Relaxed structures: Im-3m W(111) on P-6m2 WN(0001)

3 cells of W(111) on 7 of WN(0001), with [1-21] along [5-4-10]; the film is strained by −2.7% and −2.7% in the plane and +2.6% along its normal. The learned potential PET-MAD placed the film on the substrate, for up to three pairs of terminations. DFT then relaxed up to 6 Å on each side of the interface, with the rest of the substrate held and the rest of the film rigid, and the same atoms of each slab alone.

The interface (N28W67), relaxed in r2SCAN+rVV10:
95
Lattice="-1.4224 7.3912 0 -5.6898 -4.9275 0 0 0 36" pbc="T T F"
N -5.683 -3.28 6.518
N -4.261 -0.816 6.518
N -1.416 -0.817 6.518
N -5.683 1.647 6.518
N -2.838 1.647 6.518
N -4.261 4.111 6.518
N -1.416 4.111 6.518
W -5.684 -4.923 7.648
W -4.262 -2.46 7.648
W -5.684 0.004 7.648
W -2.84 0.004 7.648
W -4.262 2.468 7.648
W -1.417 2.468 7.648
W -2.84 4.932 7.648
N -5.687 -3.283 9.185
N -4.265 -0.819 9.185
N -1.42 -0.819 9.185
N -5.687 1.645 9.185
N -2.842 1.645 9.185
N -4.265 4.109 9.185
N -1.42 4.109 9.185
W -5.688 -4.925 10.556
W -4.266 -2.461 10.556
W -5.688 0.002 10.556
W -2.843 0.002 10.556
W -4.266 2.466 10.556
W -1.421 2.466 10.556
W -2.844 4.93 10.556
N -5.684 -3.284 11.983
N -4.265 -0.83 11.989
N -1.436 -0.825 11.979
N -5.684 1.643 11.965
N -2.846 1.643 12.02
N -4.267 4.104 12.017
N -1.437 4.097 11.988
W -1.423 7.377 13.346
W -5.704 -0.001 13.368
W -2.855 4.931 13.423
W -4.266 -2.472 13.457
W -2.853 0.005 13.46
W -1.426 2.449 13.468
W -4.255 2.463 13.488
N -5.68 -3.339 14.657
N -4.3 -0.808 14.67
N -1.406 -0.827 14.69
N -5.712 1.611 14.652
N -2.84 1.63 14.746
N -1.438 4.119 14.711
N -4.267 4.13 14.793
W -5.686 -4.908 16.137
W -5.502 -0.146 16.216
W -2.48 4.937 16.381
W -3.902 -2.964 16.729
W -2.603 0.931 16.765
W -0.738 2.635 17.634
W -4.918 1.891 17.704
W -3.066 3.535 18.495
W -4.419 -0.652 18.577
W -0.259 0.167 18.644
W -1.167 5.109 19.396
W -4.007 -3.075 19.494
W -2.598 1.003 19.515
W -2.1 -1.463 20.432
W -4.964 1.831 20.446
W -0.698 2.667 20.421
W -4.483 -0.632 21.358
W -0.22 0.19 21.362
W -3.063 3.479 21.354
W -4.013 -3.096 22.303
W -2.587 1.019 22.303
W -1.159 5.115 22.289
W -2.111 -1.453 23.217
W -4.958 1.833 23.226
W -0.69 2.657 23.22
W -4.484 -0.63 24.171
W -0.216 0.192 24.171
W -3.061 3.477 24.171
W -4.01 -3.094 25.107
W -2.587 1.012 25.107
W -1.165 5.118 25.107
W -2.113 -1.453 26.044
W -4.958 1.832 26.044
W -0.69 2.653 26.044
W -4.484 -0.632 26.985
W -0.216 0.189 26.985
W -3.061 3.474 26.985
W -4.008 -3.097 27.945
W -2.585 1.009 27.945
W -1.163 5.115 27.945
W -2.112 -1.456 28.789
W -4.957 1.829 28.789
W -0.69 2.65 28.789
W -4.484 -0.633 29.553
W -0.216 0.188 29.553
W -3.061 3.473 29.553

The strained slab of Im-3m W(111) alone (W39), relaxed in r2SCAN+rVV10:
39
Lattice="-1.4224 7.3912 0 -5.6898 -4.9275 0 0 0 24" pbc="T T F"
W -4.494 -0.656 6.611
W -0.226 0.165 6.611
W -3.071 3.45 6.611
W -4.016 -3.121 7.384
W -2.594 0.985 7.384
W -1.171 5.091 7.384
W -2.119 -1.479 8.169
W -4.964 1.806 8.169
W -0.696 2.627 8.169
W -4.49 -0.658 9.179
W -0.222 0.163 9.179
W -3.067 3.448 9.179
W -4.015 -3.121 10.098
W -2.593 0.985 10.098
W -1.171 5.091 10.098
W -2.117 -1.48 11.05
W -4.962 1.805 11.05
W -0.694 2.626 11.05
W -4.488 -0.658 11.999
W -0.221 0.163 11.999
W -3.066 3.448 11.999
W -4.014 -3.123 12.936
W -2.591 0.983 12.936
W -1.169 5.09 12.936
W -2.117 -1.481 13.873
W -4.962 1.804 13.873
W -0.695 2.625 13.873
W -4.488 -0.661 14.814
W -0.221 0.16 14.814
W -3.065 3.445 14.814
W -4.012 -3.125 15.774
W -2.59 0.981 15.774
W -1.167 5.087 15.774
W -2.117 -1.485 16.618
W -4.962 1.8 16.618
W -0.694 2.622 16.618
W -4.488 -0.661 17.381
W -0.221 0.16 17.381
W -3.066 3.445 17.381
